Relaxed point defects in GdScAl2O6 (Pmc21)

Each is one defect in a periodic cell, named by the atoms that it adds and removes. Nearby atoms may have rearranged, and its site needn't be the most stable one. Unless it was free, the lattice is the bulk crystal's, which may come from another functional.

One interstitial H atom (Al8Gd4HO24Sc4, net moment 1 μB), relaxed in r2SCAN with the lattice free:
41
Lattice="0.006 5.1324 -5.3507 -7.2967 5.1264 0.003 -14.6006 10.2482 10.7031" pbc="T T T"
Sc -3.651 6.347 -3.035
O -7.271 9.417 -2.829
Al -5.431 8.942 -2.635
O -5.071 5.43 -1.656
O -9.517 10.544 -1.666
O -1.591 2.818 -1.136
O -5.824 7.963 -1.102
Sc -3.609 3.686 -0.628
O -7.264 5.991 -0.101
Al -5.391 6.489 -0.048
Al -9.241 11.561 -0.027
O -10.961 12.184 0.177
Gd -7.343 8.916 0.264
O -9.659 9.995 1.047
O -4.944 4.878 1.073
H -11.226 9.949 1.125
O -8.833 7.457 1.56
O -13.072 12.577 1.574
Sc -10.922 11.674 2.454
O -14.62 14.514 2.555
Al -9.221 8.964 2.653
Gd -7.306 6.51 2.949
O -10.971 8.386 2.904
O -12.349 10.503 3.741
O -16.841 15.633 3.74
O -8.834 7.951 4.241
O -12.984 13.081 4.223
Sc -10.938 9.083 4.979
O -14.624 11.148 5.246
Al -12.72 11.533 5.342
Al -16.465 16.655 5.347
Gd -14.594 13.994 5.583
O -18.243 17.131 5.616
O -12.398 9.996 6.37
O -16.799 15.115 6.359
O -16.138 12.57 6.928
O -20.378 17.719 6.918
Al -12.751 9.01 7.947
Al -16.439 14.144 7.934
O -18.244 13.714 8.046
Gd -14.61 11.606 8.294
